Relaxed structures: Mo2N

In Mo2N, every Mo atom was replaced by Cr, Ta or W. Each began in the structure of Mo2N, and the atoms and the lattice relaxed within its symmetry.

Mo2N (P63/mmc), relaxed in r2SCAN (our DFT code):
{"group": "P6_3/mmc", "cell": {"a": 2.856, "c": 10.206}, "sites": [["Mo", "4f", "1/3", "2/3", 0.6127], ["N", "2c", "1/3", "2/3", 0.25]]}

Mo2N (P63/mmc), relaxed in revTPSS (VASP):
{"group": "P6_3/mmc", "cell": {"a": 2.855, "c": 10.201}, "sites": [["Mo", "4f", "1/3", "2/3", 0.6122], ["N", "2c", "1/3", "2/3", 0.25]]}

Mo2N (P63/mmc), relaxed in r2SCAN-L (VASP):
{"group": "P6_3/mmc", "cell": {"a": 2.868, "c": 10.237}, "sites": [["Mo", "4f", "1/3", "2/3", 0.6124], ["N", "2c", "1/3", "2/3", 0.25]]}

Mo2N (P63/mmc), relaxed in HSEsol (our DFT code):
{"group": "P6_3/mmc", "cell": {"a": 2.818, "c": 10.123}, "sites": [["Mo", "4f", "1/3", "2/3", 0.6136], ["N", "2c", "1/3", "2/3", 0.25]]}

Mo2N (P63/mmc), relaxed in optB88-vdW (SIESTA):
{"group": "P6_3/mmc", "cell": {"a": 2.882, "c": 10.222}, "sites": [["Mo", "4f", "1/3", "2/3", 0.6119], ["N", "2c", "1/3", "2/3", 0.25]]}

Cr2N (P63/mmc), relaxed in r2SCAN (our DFT code):
{"group": "P6_3/mmc", "cell": {"a": 2.627, "c": 9.223}, "sites": [["Cr", "4f", "1/3", "2/3", 0.612], ["N", "2c", "1/3", "2/3", 0.25]]}

Cr2N (P63/mmc), relaxed in PBEsol (our DFT code):
{"group": "P6_3/mmc", "cell": {"a": 2.614, "c": 9.182}, "sites": [["Cr", "4f", "1/3", "2/3", 0.6122], ["N", "2c", "1/3", "2/3", 0.25]]}

Cr2N (P63/mmc), relaxed in revTPSS (VASP):
{"group": "P6_3/mmc", "cell": {"a": 2.621, "c": 9.213}, "sites": [["Cr", "4f", "1/3", "2/3", 0.6109], ["N", "2c", "1/3", "2/3", 0.25]]}

Cr2N (P63/mmc), relaxed in r2SCAN-L (VASP):
{"group": "P6_3/mmc", "cell": {"a": 2.635, "c": 9.229}, "sites": [["Cr", "4f", "1/3", "2/3", 0.6111], ["N", "2c", "1/3", "2/3", 0.25]]}

Cr2N (P63/mmc), relaxed in HSE06 (our DFT code):
{"group": "P6_3/mmc", "cell": {"a": 2.601, "c": 9.158}, "sites": [["Cr", "4f", "1/3", "2/3", 0.6123], ["N", "2c", "1/3", "2/3", 0.25]]}

Ta2N (P63/mmc), unstable to distortion according to a learned potential, relaxed in revTPSS (VASP):
{"group": "P6_3/mmc", "cell": {"a": 2.928, "c": 10.772}, "sites": [["N", "2c", "1/3", "2/3", 0.25], ["Ta", "4f", "1/3", "2/3", 0.6157]]}

Ta2N (P63/mmc), unstable to distortion according to a learned potential, relaxed in r2SCAN-L (VASP):
{"group": "P6_3/mmc", "cell": {"a": 2.943, "c": 10.824}, "sites": [["N", "2c", "1/3", "2/3", 0.25], ["Ta", "4f", "1/3", "2/3", 0.6159]]}

W2N (P63/mmc), relaxed in revTPSS (VASP):
{"group": "P6_3/mmc", "cell": {"a": 2.84, "c": 10.267}, "sites": [["N", "2c", "1/3", "2/3", 0.25], ["W", "4f", "1/3", "2/3", 0.6109]]}

W2N (P63/mmc), relaxed in r2SCAN-L (VASP):
{"group": "P6_3/mmc", "cell": {"a": 2.865, "c": 10.37}, "sites": [["N", "2c", "1/3", "2/3", 0.25], ["W", "4f", "1/3", "2/3", 0.6113]]}

W2N (P63/mmc), relaxed in HSEsol (our DFT code):
{"group": "P6_3/mmc", "cell": {"a": 2.825, "c": 10.237}, "sites": [["N", "2c", "1/3", "2/3", 0.25], ["W", "4f", "1/3", "2/3", 0.6124]]}

W2N (P63/mmc), relaxed in optB88-vdW (SIESTA):
{"group": "P6_3/mmc", "cell": {"a": 2.882, "c": 10.359}, "sites": [["N", "2c", "1/3", "2/3", 0.25], ["W", "4f", "1/3", "2/3", 0.611]]}

Ta2N (P63/mmc), held on the lattice of Mo2N, relaxed in r2SCAN (our DFT code):
{"group": "P6_3/mmc", "cell": {"a": 2.856, "c": 10.205}, "sites": [["N", "2c", "1/3", "2/3", 0.25], ["Ta", "4f", "1/3", "2/3", 0.6142]]}

Ta2N (P63/mmc), held on the lattice of Mo2N, relaxed in PBEsol (our DFT code):
{"group": "P6_3/mmc", "cell": {"a": 2.842, "c": 10.123}, "sites": [["N", "2c", "1/3", "2/3", 0.25], ["Ta", "4f", "1/3", "2/3", 0.6141]]}

Ta2N (P63/mmc), held on the lattice of Mo2N, relaxed in revTPSS (VASP):
{"group": "P6_3/mmc", "cell": {"a": 2.855, "c": 10.201}, "sites": [["N", "2c", "1/3", "2/3", 0.25], ["Ta", "4f", "1/3", "2/3", 0.6138]]}

Ta2N (P63/mmc), held on the lattice of Mo2N, relaxed in r2SCAN-L (VASP):
{"group": "P6_3/mmc", "cell": {"a": 2.868, "c": 10.236}, "sites": [["N", "2c", "1/3", "2/3", 0.25], ["Ta", "4f", "1/3", "2/3", 0.614]]}

Ta2N (P63/mmc), held on the lattice of Mo2N, relaxed in HSE06 (our DFT code):
{"group": "P6_3/mmc", "cell": {"a": 2.833, "c": 10.173}, "sites": [["N", "2c", "1/3", "2/3", 0.25], ["Ta", "4f", "1/3", "2/3", 0.6145]]}
